Relaxed point defects in CuScZnO3 (R3m)

Each is one defect in a periodic cell, named by the atoms that it adds and removes. Nearby atoms may have rearranged, and its site needn't be the most stable one. Unless it was free, the lattice is the bulk crystal's, which may come from another functional.

One O vacancy (Cu9O26Sc9Zn9, charge +2), loosely relaxed in r2SCAN:
53
Lattice="-1.6108 4.6499 -8.2815 -3.2215 3.7199 8.2815 4.8323 8.3698 0" pbc="T T T"
O -1.614 4.654 -6.451
O 0.075 7.416 -6.507
O 1.618 10.218 -6.457
Sc -0.003 5.575 -5.407
Sc 1.616 8.381 -5.381
Sc 3.221 11.162 -5.446
O -1.599 6.557 -4.452
O -0.041 9.282 -4.458
O 1.612 12.089 -4.415
Zn -0.006 3.723 -2.484
Zn -1.605 6.493 -2.489
Zn 0.017 9.304 -2.501
Zn 3.213 9.312 -2.471
Zn 1.612 6.503 -2.408
Zn 1.622 12.09 -2.445
O -1.582 8.354 -1.887
O 1.609 8.377 -1.851
O 0.001 11.151 -1.884
O -0.012 5.566 -1.836
O 3.238 11.158 -1.834
O 1.624 13.955 -1.839
Cu -1.603 2.88 0.012
Cu -3.135 5.537 0.008
Cu -0.097 5.522 0.008
Cu 4.711 8.301 0.018
Cu -1.459 8.364 -0.044
Cu 1.599 8.396 -0.007
Cu -0.04 11.128 -0.049
Cu -1.593 13.924 -0.003
O -1.594 8.449 1.771
O 1.6 8.389 1.819
O -0.07 11.121 1.778
O -1.613 2.863 1.858
O -3.159 5.547 1.853
O -0.067 5.545 1.853
Sc 0.143 3.641 2.643
Sc -1.612 6.679 2.647
Sc 1.466 12.012 2.637
Sc 1.619 6.522 2.812
Sc 3.217 9.296 2.837
Sc 0.012 9.296 2.904
O -3.176 7.427 3.835
O -0.042 7.412 3.829
O 1.613 10.291 3.844
O 0.048 12.996 3.844
O -1.616 10.227 3.892
Zn 0.019 7.442 5.786
Zn 1.62 10.207 5.812
O -1.603 6.53 6.396
O 0.012 9.283 6.434
O 1.567 12.058 6.451
Zn -1.624 4.634 6.58
Cu -1.54 6.636 8.24

One O vacancy (Cu9O26Sc9Zn9, charge +1, atomic moments summing to 0.5 μB), loosely relaxed in r2SCAN:
53
Lattice="-1.6108 4.6499 -8.2815 -3.2215 3.7199 8.2815 4.8323 8.3698 0" pbc="T T T"
O -1.605 4.655 -6.467
O 0.031 7.43 -6.495
O 1.612 10.224 -6.453
Sc -0.005 5.578 -5.423
Sc 1.612 8.376 -5.407
Sc 3.22 11.163 -5.446
O -1.595 6.525 -4.427
O -0.011 9.287 -4.427
O 1.616 12.093 -4.411
Zn 0.003 3.716 -2.457
Zn -1.609 6.51 -2.458
Zn -0.001 9.295 -2.458
Zn 1.611 6.502 -2.424
Zn 3.231 9.304 -2.428
Zn 1.62 12.09 -2.443
O -1.638 8.383 -1.891
O 0.003 11.155 -1.859
O -0.008 5.571 -1.823
O 1.611 8.372 -1.84
O 3.229 11.164 -1.816
O 1.623 13.946 -1.817
Cu -1.601 2.873 0.032
Cu -3.142 5.544 0.032
Cu -0.067 5.541 0.024
Cu -4.783 8.397 -0.014
Cu -1.644 8.398 -0.046
Cu 1.609 8.38 0.003
Cu -3.214 11.112 -0.047
Cu -0.001 11.153 -0.017
Cu -1.6 13.937 0.004
O -1.606 8.401 1.788
O 1.606 8.377 1.829
O -0.018 11.152 1.814
O -1.616 2.852 1.875
O -3.17 5.547 1.876
O -0.051 5.553 1.866
Sc 0.097 3.665 2.738
Sc -1.61 6.621 2.744
Sc 1.615 6.512 2.837
Sc 3.224 9.297 2.837
Sc 1.52 12.038 2.773
Sc 0.006 9.298 2.874
O -3.202 7.446 3.855
O -0.017 7.438 3.856
O -1.614 10.228 3.886
O 1.609 10.239 3.875
O 0.007 13.015 3.876
Zn -1.613 4.644 5.684
Zn 0.001 7.434 5.825
Zn 1.624 10.228 5.853
O -1.61 6.473 6.389
O 0.008 9.289 6.443
O 1.643 12.102 6.418

One Sc vacancy (Cu9O27Sc8Zn9, charge -3), loosely relaxed in r2SCAN:
53
Lattice="-1.6108 4.6499 -8.2815 -3.2215 3.7199 8.2815 4.8323 8.3698 0" pbc="T T T"
Cu 1.624 10.231 -8.236
O 3.023 12.911 -6.558
O -0.004 7.665 -6.531
O 1.602 10.232 -6.422
Sc 3.266 11.231 -5.462
Sc 1.573 8.298 -5.442
O 0.002 9.309 -4.368
O 1.608 12.089 -4.383
O -1.826 6.632 -4.338
Zn 0.005 3.727 -2.477
Zn -1.588 6.497 -2.483
Zn 3.22 9.296 -2.508
Zn 1.623 12.089 -2.462
Zn 1.618 6.505 -2.45
Zn 0.014 9.287 -2.444
O 0.009 5.573 -1.818
O -1.609 8.373 -1.849
O 1.626 8.378 -1.796
O 3.218 11.145 -1.835
O 0.011 11.156 -1.842
O 1.61 13.941 -1.836
Cu 4.742 8.315 -0.054
Cu 1.624 2.87 -0.02
Cu 0.016 5.583 0.03
Cu -1.524 8.334 -0.02
Cu 1.623 8.373 0.046
Cu 0.021 11.166 -0.005
Cu 3.198 11.157 -0.005
Cu 1.609 13.925 -0.006
O -1.632 2.804 1.797
O -3.221 5.56 1.796
O 0.003 5.584 1.846
O -1.419 8.261 1.752
O 0.012 11.17 1.8
O 1.605 8.367 1.86
Sc 0.033 3.654 2.834
Sc 1.605 6.509 2.823
Sc -1.652 6.578 2.834
Sc -0.083 9.304 2.841
Sc 3.3 9.305 2.823
Sc 1.61 12.091 2.861
O -1.616 4.65 3.855
O -3.225 7.195 3.946
O 0.007 7.439 3.915
O 1.611 10.232 3.856
O 0 13.024 3.855
O -1.395 10.359 3.969
Zn -1.599 4.643 5.776
Zn 0.003 7.444 5.838
Zn 1.618 10.215 5.775
O -1.6 6.49 6.433
O 1.617 12.083 6.39
O 0.024 9.294 6.484

One interstitial Cu atom (Cu10O27Sc9Zn9, charge +1), loosely relaxed in r2SCAN:
55
Lattice="-1.6108 4.6499 -8.2815 -3.2215 3.7199 8.2815 4.8323 8.3698 0" pbc="T T T"
Cu 1.59 10.226 -8.251
Cu 3.221 13.016 -8.271
O -1.604 4.66 -6.454
O -0.004 7.452 -6.458
O 1.595 10.21 -6.428
Sc 3.218 11.159 -5.464
Sc -0.036 5.56 -5.372
Sc 1.609 8.412 -5.328
O -1.62 6.501 -4.404
O -0.011 9.307 -4.362
O 1.621 12.099 -4.428
Zn -0.03 3.727 -2.456
Zn -1.615 6.469 -2.46
Zn 1.637 12.098 -2.495
Zn 1.613 6.505 -2.409
Zn -0.009 9.303 -2.389
Zn 3.221 9.304 -2.404
O -0.001 5.573 -1.815
O -1.613 8.319 -1.842
O 1.608 8.365 -1.811
O 0.047 11.177 -1.828
O 3.214 11.165 -1.811
O 1.618 13.93 -1.81
Cu -1.627 2.846 0.028
Cu 1.348 2.934 -0.012
Cu -3.176 5.539 0.031
Cu -0.012 5.579 0.031
Cu -1.61 8.047 -0.016
Cu 1.595 8.351 0.03
Cu 0.303 11.329 -0.003
Cu -1.58 10.231 0.808
O -1.606 8.367 1.82
O 0.01 11.168 1.836
O -1.62 2.814 1.85
O -3.208 5.568 1.853
O -0.011 5.58 1.857
O 1.58 8.376 1.852
Sc 3.214 9.302 2.816
Sc -0.014 3.727 2.881
Sc -1.613 6.502 2.883
Sc 1.605 6.513 2.858
Sc 1.618 12.096 2.898
Sc 0.036 9.278 2.959
O -1.606 4.657 3.912
O -3.235 7.44 3.882
O -0.004 7.43 3.926
O -1.619 10.227 3.897
O 1.623 10.228 3.914
O 0.003 13.037 3.911
Zn -1.605 4.646 5.88
Zn 0.005 7.419 5.897
Zn 1.619 10.217 5.88
O -1.649 6.52 6.444
O -0.001 9.289 6.471
O 1.611 12.083 6.458

One interstitial Sc atom (Cu9O27Sc10Zn9, charge +2, atomic moments summing to 0.8 μB), loosely relaxed in r2SCAN:
55
Lattice="-1.6108 4.6499 -8.2815 -3.2215 3.7199 8.2815 4.8323 8.3698 0" pbc="T T T"
Cu 1.602 10.219 -8.268
O 0.118 7.367 -6.578
O -1.573 4.663 -6.453
O 1.585 10.208 -6.445
Sc 3.195 11.165 -5.471
Sc -0.051 5.56 -5.275
Sc 1.589 8.419 -5.296
O -1.659 6.562 -4.493
O 1.591 12.125 -4.486
O -0.065 9.291 -4.439
Zn -1.658 6.505 -2.553
Zn 1.643 12.125 -2.559
Zn 0.024 9.274 -2.464
Zn -0.013 3.73 -2.358
Zn 1.63 6.49 -2.383
Zn 3.258 9.287 -2.426
O -0.045 5.637 -1.896
O 3.182 11.147 -1.892
O -1.541 8.296 -1.803
O 1.64 8.362 -1.839
O 0.124 11.131 -1.841
O 1.608 13.946 -1.845
Cu 0.87 3.289 -0.128
Cu -1.606 2.894 -0.04
Cu -3.17 5.562 -0.002
Cu -0.104 5.555 -0.031
Cu -1.53 7.709 -0.014
Cu -4.808 8.347 0.008
Cu 1.57 8.387 -0.004
Cu 0.599 11.357 -0.039
Sc -1.729 10.266 0.447
O -1.653 8.52 1.722
O -0.165 11.094 1.692
O -1.694 2.819 1.791
O -3.226 5.591 1.824
O -0.053 5.649 1.809
O 1.525 8.39 1.817
Sc -0.027 3.742 2.716
Sc 3.189 9.306 2.74
Sc 1.587 6.525 2.811
Sc -1.633 6.503 2.873
Sc 1.604 12.112 2.866
Sc 0.008 9.286 2.983
O -1.611 4.655 3.873
O -3.211 7.426 3.945
O -0.043 7.434 3.924
O -1.623 10.24 3.912
O 1.594 10.256 3.863
O 0 13.017 3.872
Zn -1.544 4.608 5.843
Zn 1.612 10.234 5.842
Zn 0.069 7.393 5.89
O 1.656 12.091 6.449
O 0.022 9.263 6.454
O -1.043 6.16 6.967

O in place of one Cu atom (Cu8O28Sc9Zn9, charge -3), relaxed in r2SCAN:
54
Lattice="-1.6108 4.6499 -8.2815 -3.2215 3.7199 8.2815 4.8323 8.3698 0" pbc="T T T"
O 0.025 7.46 -6.47
O 1.588 10.264 -6.495
O -1.578 4.724 -6.299
Sc 3.225 11.198 -5.517
Sc -0.013 5.598 -5.442
Sc 1.67 8.432 -5.446
O -0.011 9.348 -4.452
O -1.597 6.608 -4.375
O 3.093 9.429 -4.443
O 1.601 12.088 -4.375
Zn -0.019 3.643 -2.474
Zn 1.637 6.513 -2.472
Zn 0.025 9.324 -2.528
Zn -1.658 6.506 -2.438
Zn 1.629 12.064 -2.44
O -0.027 5.539 -1.925
O 1.518 8.354 -1.886
O -1.565 8.371 -1.825
Zn 3.408 9.111 -1.757
O 0.017 11.14 -1.781
O 1.584 13.936 -1.779
O 3.224 11.117 -1.732
O 3.793 7.626 -0.544
Cu 0.076 5.592 -0.087
Cu 3.109 5.668 -0.061
Cu 1.628 8.223 -0.011
Cu -1.452 8.417 0.007
Cu -3.118 11.298 0.002
Cu 0.071 11.182 0.081
Cu 3.11 11.295 0.109
Cu 1.664 13.794 0.065
O 0.051 5.622 1.727
O -1.589 8.427 1.815
O 1.628 8.389 1.824
O -1.671 2.855 1.931
O -3.194 5.54 1.883
O 0.086 11.205 1.914
Sc -1.587 6.537 2.75
Sc 0.018 3.757 2.766
Sc 1.643 6.542 2.797
Sc 3.242 9.32 2.84
Sc 0.059 9.346 2.878
Sc 1.608 12.138 3.335
O -1.385 4.805 3.828
O 0.021 7.419 3.822
O -3.158 7.427 3.876
O 1.622 10.096 3.946
O -1.592 10.268 3.861
O 1.703 12.219 5.459
Zn 0.043 7.368 5.748
Zn -1.49 4.693 5.811
Zn 1.515 10.397 6.213
O -0.073 9.156 6.342
O -1.59 6.515 6.453

O in place of one Cu atom (Cu8O28Sc9Zn9, charge -2, atomic moments summing to 0.9 μB), loosely relaxed in r2SCAN:
54
Lattice="-1.6108 4.6499 -8.2815 -3.2215 3.7199 8.2815 4.8323 8.3698 0" pbc="T T T"
O 0.035 7.465 -6.475
O 1.605 10.286 -6.52
O -1.577 4.707 -6.306
Sc 3.244 11.204 -5.474
Sc -0.01 5.593 -5.445
Sc 1.671 8.423 -5.436
O 0.005 9.348 -4.451
O -1.589 6.603 -4.382
O 3.085 9.417 -4.396
O 1.606 12.093 -4.374
Zn -0.039 3.627 -2.452
Zn 1.575 6.49 -2.487
Zn 0.007 9.33 -2.523
Zn -1.667 6.503 -2.446
Zn 1.64 12.047 -2.436
Zn 3.333 9.071 -1.974
O -0.049 5.522 -1.899
O 1.5 8.335 -1.865
O -1.565 8.362 -1.821
O 0.013 11.145 -1.771
O 1.596 13.912 -1.765
O 3.215 11.069 -1.731
O 3.871 7.575 -0.583
Cu -0.003 5.598 -0.066
Cu 3.204 5.894 -0.071
Cu 1.56 8.312 -0.003
Cu -1.459 8.403 0.011
Cu -3.167 11.215 0.006
Cu 0.111 11.167 0.087
Cu 3.102 11.258 0.106
Cu 1.684 13.795 0.083
O 0.058 5.638 1.741
O -1.583 8.424 1.821
O 1.63 8.391 1.822
O -1.67 2.857 1.929
O -3.196 5.537 1.906
O 0.092 11.219 1.918
Sc 0.019 3.759 2.765
Sc -1.581 6.541 2.771
Sc 1.637 6.551 2.828
Sc 3.254 9.324 2.833
Sc 0.054 9.348 2.865
Sc 1.622 12.14 3.316
O -1.379 4.802 3.832
O -3.158 7.437 3.895
O 0.025 7.44 3.856
O -1.59 10.271 3.863
O 1.623 10.089 3.955
O 1.725 12.208 5.462
Zn -1.479 4.702 5.814
Zn 0.038 7.394 5.787
Zn 1.571 10.339 6.059
O -0.089 9.2 6.391
O -1.593 6.523 6.466

O in place of one Zn atom (Cu9O28Sc9Zn8, charge -2), relaxed in r2SCAN:
54
Lattice="-1.6108 4.6499 -8.2815 -3.2215 3.7199 8.2815 4.8323 8.3698 0" pbc="T T T"
O 1.604 10.257 -6.573
O -1.746 4.744 -6.479
O -0.008 7.463 -6.522
Sc -0.001 5.591 -5.585
Sc 3.225 11.193 -5.582
Sc 1.607 8.39 -5.533
O -1.581 6.536 -4.461
O 0.025 9.347 -4.495
O 1.606 12.077 -4.475
Zn 3.198 9.372 -2.559
Zn 0.042 3.675 -2.534
Zn 1.606 6.547 -2.475
Zn -1.6 6.58 -2.493
Zn -0.013 9.35 -2.545
Zn 1.61 12.113 -2.523
O 0.009 5.556 -1.926
O 1.609 8.415 -1.887
O 0.028 11.189 -1.867
O 3.21 11.208 -1.884
O 1.641 13.948 -1.943
O -1.386 8.317 -1.815
Cu 1.587 2.856 -0.065
Cu 0.033 5.565 -0.085
Cu -3.152 5.701 -0.058
O -3.304 7.71 0.04
Cu -1.536 8.367 -0.016
Cu 1.614 8.446 -0.043
Cu 4.698 8.494 -0.048
Cu 0.046 11.149 -0.026
Cu 3.218 11.148 -0.041
O 0.011 5.617 1.74
O -1.619 2.783 1.786
O -3.221 5.551 1.796
O -1.507 8.424 1.841
O 1.61 8.429 1.791
O 0.016 11.172 1.798
Sc 1.609 6.541 2.744
Sc -0.027 3.76 2.831
Sc -1.601 6.494 2.837
Sc 0.008 9.338 2.876
Sc 3.202 9.348 2.887
Sc 1.651 12.142 2.863
O -1.581 4.677 3.74
O 0.043 7.438 3.837
O -3.252 7.476 3.768
O -1.641 10.282 3.826
O -0.043 13.086 3.782
O 1.608 10.272 3.887
Zn -0.033 7.387 5.808
Zn 1.673 10.34 5.87
O 0.021 9.302 6.331
O -1.618 6.568 6.422
O 1.398 12.108 6.44
Cu -0.034 9.284 8.167

O in place of one Zn atom (Cu9O28Sc9Zn8, charge -1, atomic moments summing to 0.9 μB), loosely relaxed in r2SCAN:
54
Lattice="-1.6108 4.6499 -8.2815 -3.2215 3.7199 8.2815 4.8323 8.3698 0" pbc="T T T"
O 1.61 10.265 -6.574
O -1.655 4.803 -6.513
O 0.003 7.474 -6.476
Sc 3.248 11.213 -5.622
Sc 1.619 8.418 -5.511
Sc 0.001 5.637 -5.447
O 0.021 9.371 -4.47
O 1.637 12.096 -4.528
O -1.614 6.556 -4.437
Zn 3.18 9.368 -2.552
Zn 1.61 12.051 -2.596
Zn 0.059 3.649 -2.516
Zn 1.644 6.541 -2.456
Zn -1.594 6.556 -2.48
Zn -0.079 9.335 -2.508
O 0.026 5.557 -1.932
O 1.582 8.423 -1.897
O 0.026 11.188 -1.868
O 3.212 11.209 -1.867
O 1.664 13.868 -1.924
O -1.501 8.321 -1.805
Cu -0.015 0.217 -0.079
Cu -3.114 5.489 -0.068
Cu 0.059 5.56 -0.09
O -3.481 7.333 -0.07
Cu 1.629 8.44 -0.06
Cu 1.632 2.877 -0.019
Cu -1.838 8.33 -0.038
Cu 0.045 11.223 -0.027
Cu 3.195 11.192 -0.035
O 0.013 5.629 1.733
O -1.622 2.813 1.783
O -3.187 5.519 1.76
O -1.604 8.439 1.806
O 1.608 8.439 1.763
O 0.023 11.194 1.797
Sc 1.615 6.55 2.738
Sc -0.023 3.786 2.848
Sc 0.008 9.347 2.836
Sc 3.21 9.361 2.837
Sc -1.595 6.5 2.851
Sc 1.656 12.139 2.923
O -1.581 4.697 3.76
O -3.254 7.455 3.786
O 0.032 7.465 3.816
O -1.604 10.294 3.844
O -0.024 13.12 3.786
O 1.621 10.256 3.887
Zn -0.012 7.428 5.794
Zn 1.729 10.367 5.888
O 0.072 9.337 6.342
O 1.458 12.175 6.418
O -1.579 6.614 6.471
Cu -0.039 9.267 8.17

O in place of one Sc atom (Cu9O28Sc8Zn9, charge -1), loosely relaxed in r2SCAN:
54
Lattice="-1.6108 4.6499 -8.2815 -3.2215 3.7199 8.2815 4.8323 8.3698 0" pbc="T T T"
Cu 1.645 10.287 -8.208
O -0.063 7.829 -6.491
O 2.926 12.95 -6.543
O 1.547 10.317 -6.398
Sc 1.523 8.402 -5.378
Sc 3.192 11.306 -5.396
O -1.887 6.678 -4.358
O -0.077 9.406 -4.344
O 1.522 12.166 -4.348
Zn -1.501 6.285 -2.585
Zn 3.248 9.247 -2.476
Zn 0.066 3.561 -2.36
Zn 1.626 6.466 -2.408
Zn 0.059 9.285 -2.439
Zn 1.622 12.052 -2.43
O -1.463 8.164 -1.88
O 0.065 5.451 -1.753
O 1.638 8.342 -1.758
O 0.001 11.133 -1.783
O 3.207 11.094 -1.788
O 1.661 13.906 -1.786
Cu -1.153 7.865 -0.09
Cu -3.186 5.565 0.047
Cu 4.659 8.3 -0.032
Cu 3.103 11.172 0.031
Cu -0.053 5.63 0.066
Cu 1.55 8.385 0.069
Cu -3.115 10.931 0.145
Cu 0.036 11.226 0.052
O -2.359 9.151 0.613
O -1.544 8.438 1.676
O -1.702 2.887 1.828
O -3.252 5.659 1.854
O -0.11 5.705 1.868
O 1.481 8.444 1.875
O -0.048 11.226 1.858
Sc 3.229 9.366 2.828
Sc -0.037 3.722 2.879
Sc 1.553 6.582 2.857
Sc 1.548 12.168 2.891
Sc -1.739 6.566 3.008
Sc -0.066 9.437 3
O -1.665 4.716 3.934
O -0.104 7.528 3.939
O 1.558 10.303 3.914
O -0.051 13.092 3.891
O -3.283 7.282 4.031
O -1.483 10.422 4.004
Zn 1.657 10.158 5.843
Zn -1.495 4.475 5.851
Zn -0.017 7.395 5.885
O 1.645 12.038 6.429
O 0.032 9.253 6.518
O -1.535 6.325 6.565

O in place of one Sc atom (Cu9O28Sc8Zn9, charge -3), loosely relaxed in r2SCAN:
54
Lattice="-1.6108 4.6499 -8.2815 -3.2215 3.7199 8.2815 4.8323 8.3698 0" pbc="T T T"
O 0.003 8.155 -6.848
O 2.993 12.883 -6.561
O 1.625 10.221 -6.407
O -0.008 6.948 -5.934
Sc 3.245 11.211 -5.46
Sc 1.574 8.268 -5.369
O -0.011 9.3 -4.356
O 1.593 12.065 -4.37
O -1.994 6.64 -4.22
Zn -0.015 3.721 -2.507
Zn 3.231 9.26 -2.501
Zn 1.636 12.054 -2.459
Zn -1.6 6.464 -2.403
Zn 1.644 6.478 -2.358
Zn 0.014 9.262 -2.434
O 0.012 5.547 -1.787
O -1.602 8.358 -1.818
O 1.626 8.373 -1.775
O 0.024 11.125 -1.831
O 3.233 11.114 -1.831
O 1.584 13.895 -1.812
Cu 4.719 8.257 -0.053
Cu -1.514 8.309 0.004
Cu 0.007 11.145 0.002
Cu 3.215 11.13 -0.003
Cu 1.565 13.883 0.01
Cu -0.017 5.573 0.062
Cu 1.618 8.372 0.059
Cu -1.536 13.931 0.064
O -1.606 2.777 1.796
O -3.235 5.538 1.807
O -1.424 8.235 1.771
O -0.038 11.151 1.803
O -0.038 5.578 1.876
O 1.597 8.344 1.863
Sc 1.607 6.483 2.808
Sc 3.284 9.273 2.842
Sc 1.597 12.061 2.841
Sc 0.02 3.613 2.889
Sc -1.666 6.558 2.852
Sc -0.082 9.282 2.857
O -1.632 4.608 3.838
O 1.604 10.211 3.828
O -3.254 7.21 3.923
O 0.02 7.418 3.897
O 0 12.996 3.866
O -1.249 10.362 4.087
Zn -1.601 4.547 5.748
Zn 1.62 10.174 5.734
Zn 0.05 7.425 5.806
O -1.59 6.436 6.248
O 1.614 12.028 6.394
O 0.059 9.247 6.511
Cu -1.592 6.745 8.009

O in place of one Sc atom (Cu9O28Sc8Zn9, charge -5), relaxed in r2SCAN:
54
Lattice="-1.6108 4.6499 -8.2815 -3.2215 3.7199 8.2815 4.8323 8.3698 0" pbc="T T T"
O 0.082 7.653 -6.616
O 1.705 10.237 -6.479
O 3.043 12.907 -6.47
Sc 1.615 8.342 -5.493
Sc 3.283 11.355 -5.164
Sc 1.825 13.895 -5.165
O 0.013 9.306 -4.496
O 1.259 11.882 -4.413
O -1.868 6.977 -4.313
O -1.67 4.611 -3.682
Zn -0.075 3.831 -2.559
Zn 0.018 9.334 -2.584
Zn -1.557 6.409 -2.548
Zn 1.713 6.564 -2.515
Zn 3.28 9.295 -2.491
Zn 1.72 12.15 -2.517
O 0.142 5.665 -1.858
O -1.575 8.396 -1.917
O 1.629 8.425 -1.853
O 0.049 11.183 -1.885
O 3.254 11.083 -1.759
O 1.566 14.013 -1.764
Cu 0.119 5.655 -0.063
Cu -1.49 8.42 -0.101
Cu -3.109 11.235 -0.103
Cu 0.038 11.176 -0.051
Cu 4.776 8.324 0.022
Cu 1.667 8.477 -0.007
Cu 3.187 10.985 0.038
Cu -1.479 13.933 -0.004
Cu 1.45 14.004 0.035
O -0.021 5.567 1.709
O -1.389 8.33 1.669
O -1.636 2.729 1.817
O -3.282 5.58 1.814
O 1.666 8.438 1.799
O 0.058 11.186 1.761
Sc 1.625 6.511 2.598
Sc 0.056 3.683 2.675
Sc -1.611 6.57 2.679
Sc -0.014 9.304 2.787
Sc 1.656 12.11 2.831
O -1.562 4.666 3.746
O 0.014 7.439 3.788
O 1.63 10.242 3.881
O -1.345 10.374 3.903
O 0.022 13.014 3.881
O -2.949 6.938 3.98
Zn -1.552 4.694 5.663
Zn 0.042 7.434 5.701
Zn 1.635 10.279 5.79
O -1.572 6.534 6.365
O 0.062 9.281 6.432
O 1.689 12.131 6.443

O in place of one Sc atom (Cu9O28Sc8Zn9, charge -2, atomic moments summing to 0.9 μB), loosely relaxed in r2SCAN:
54
Lattice="-1.6108 4.6499 -8.2815 -3.2215 3.7199 8.2815 4.8323 8.3698 0" pbc="T T T"
Cu 1.627 10.181 -8.187
O 2.922 12.85 -6.553
O -0.049 7.751 -6.509
O 1.578 10.207 -6.383
Sc 1.551 8.289 -5.376
Sc 3.225 11.194 -5.402
O -1.835 6.585 -4.319
O -0.02 9.304 -4.322
O 1.574 12.072 -4.342
Zn -0.035 3.769 -2.478
Zn -1.574 6.441 -2.478
Zn 1.638 6.514 -2.392
Zn 0.063 9.297 -2.412
Zn 3.248 9.305 -2.443
Zn 1.617 12.081 -2.427
O -1.503 8.288 -1.828
O 0.013 11.151 -1.77
O 3.22 11.158 -1.771
O 1.623 13.929 -1.768
O 0.026 5.582 -1.745
O 1.654 8.382 -1.729
O -3.002 9.415 -0.06
Cu 1.542 2.902 0.01
Cu -1.526 8.255 0.011
Cu -4.644 8.464 0.042
Cu -0.01 5.567 0.086
Cu 1.557 8.403 0.099
Cu 0.079 11.188 0.065
Cu 3.138 11.198 0.057
Cu 1.608 13.851 0.062
O -1.37 8.179 1.775
O -1.662 2.8 1.859
O -3.239 5.536 1.864
O -0.034 5.561 1.894
O 1.569 8.359 1.903
O -0.011 11.153 1.867
Sc -0.009 3.651 2.925
Sc -1.668 6.541 2.929
Sc 1.581 6.494 2.862
Sc -0.102 9.286 2.915
Sc 3.25 9.29 2.88
Sc 1.586 12.074 2.948
O 1.584 10.206 3.923
O -0.033 13.011 3.919
O -1.633 4.638 3.964
O -3.269 7.213 3.959
O -0.008 7.421 3.972
O -1.444 10.331 4.016
Zn 1.646 10.234 5.842
Zn -1.526 4.686 5.914
Zn 0.039 7.473 5.885
O -1.622 6.621 6.454
O 0.047 9.316 6.548
O 1.634 12.092 6.459

O in place of one Sc atom (Cu9O28Sc8Zn9, charge -4, atomic moments summing to 0.9 μB), loosely relaxed in r2SCAN:
54
Lattice="-1.6108 4.6499 -8.2815 -3.2215 3.7199 8.2815 4.8323 8.3698 0" pbc="T T T"
O 0.081 7.663 -6.598
O -1.779 4.556 -6.498
O 1.7 10.259 -6.468
Sc 1.621 8.341 -5.484
Sc 3.311 11.324 -5.27
O 0.023 9.33 -4.475
O 1.333 11.933 -4.369
O -1.82 6.922 -4.326
O -1.755 4.556 -3.761
Zn 0.021 9.31 -2.557
Zn -0.028 3.755 -2.523
Zn -1.583 6.457 -2.52
Zn 1.674 6.536 -2.507
Zn 3.264 9.277 -2.499
Zn 1.671 12.116 -2.451
O 0.077 5.612 -1.886
O -1.581 8.395 -1.898
O 0.027 11.165 -1.874
O 1.628 8.399 -1.84
O 3.24 11.091 -1.791
O 1.57 13.988 -1.794
Cu 0.109 5.636 -0.073
Cu -1.496 8.419 -0.081
Cu -3.117 11.224 -0.081
Cu 4.791 8.34 -0.003
Cu 1.67 8.451 0.004
Cu 3.194 11.021 0.015
Cu 0.023 11.168 -0.041
Cu -1.509 13.947 0.004
Cu 1.483 13.989 0.013
O 0.024 5.593 1.714
O -1.374 8.329 1.685
O -1.617 2.754 1.801
O -3.258 5.593 1.799
O 1.679 8.434 1.813
O 0.063 11.197 1.768
Sc 0.072 3.699 2.693
Sc 1.625 6.517 2.653
Sc -1.59 6.579 2.689
Sc -0.018 9.322 2.8
Sc 1.659 12.117 2.829
Sc 3.409 9.293 3.013
O -1.56 4.677 3.756
O 0.037 7.443 3.806
O 1.645 10.255 3.87
O -1.35 10.381 3.915
O 0.038 13.037 3.87
O -2.965 7.048 3.952
Zn -1.552 4.675 5.67
Zn 0.027 7.437 5.724
Zn 1.618 10.267 5.783
O -1.568 6.508 6.383
O 0.045 9.282 6.441
O 1.68 12.121 6.423

Cu in place of one O atom (Cu10O26Sc9Zn9, charge +3), relaxed in r2SCAN:
54
Lattice="-1.6108 4.6499 -8.2815 -3.2215 3.7199 8.2815 4.8323 8.3698 0" pbc="T T T"
O -1.606 4.685 -6.488
O -0.023 7.461 -6.508
O 1.604 10.256 -6.509
Sc 0.001 5.603 -5.494
Sc 1.614 8.395 -5.533
Sc 3.219 11.171 -5.531
O 0.009 9.321 -4.458
O 1.626 12.097 -4.45
O -1.572 6.524 -4.394
Zn 1.88 6.667 -2.598
Zn -0.066 3.52 -2.539
Zn -1.788 6.693 -2.525
Zn 3.243 9.286 -2.539
Zn 0.025 9.374 -2.526
Zn 1.582 12.098 -2.519
O 1.6 8.4 -1.868
O -1.603 8.468 -1.866
O 3.158 11.129 -1.843
O -0.005 11.194 -1.85
O 1.688 13.933 -1.834
Cu -0.018 0.048 -0.022
Cu 1.546 2.89 -0.04
Cu -3.01 5.531 -0.004
Cu 3.197 5.602 -0.039
Cu -1.7 8.542 -0.044
Cu 1.737 8.475 -0.043
Cu 3.114 11.036 -0.01
Cu 0.02 11.179 -0.016
Cu -0.379 4.594 0.051
Cu -0.034 6.942 0.335
O 0 5.591 1.701
O -1.595 2.794 1.804
O -3.179 5.596 1.807
O -1.607 8.387 1.768
O 1.628 8.393 1.772
O 0.017 11.168 1.798
Sc 1.649 6.524 2.834
Sc 0.02 9.323 2.809
Sc 3.23 9.306 2.825
Sc 1.615 12.098 2.824
Sc 0.017 3.727 2.858
Sc -1.62 6.529 2.862
O 0.014 7.449 3.818
O -1.625 10.244 3.837
O -0.002 13.041 3.817
O -1.588 4.675 3.86
O -3.229 7.482 3.869
O 1.624 10.231 3.875
Zn -1.644 4.704 5.8
Zn 0.018 7.45 5.762
Zn 1.662 10.224 5.831
O -1.626 6.583 6.413
O 0.016 9.297 6.414
O 1.616 12.095 6.422
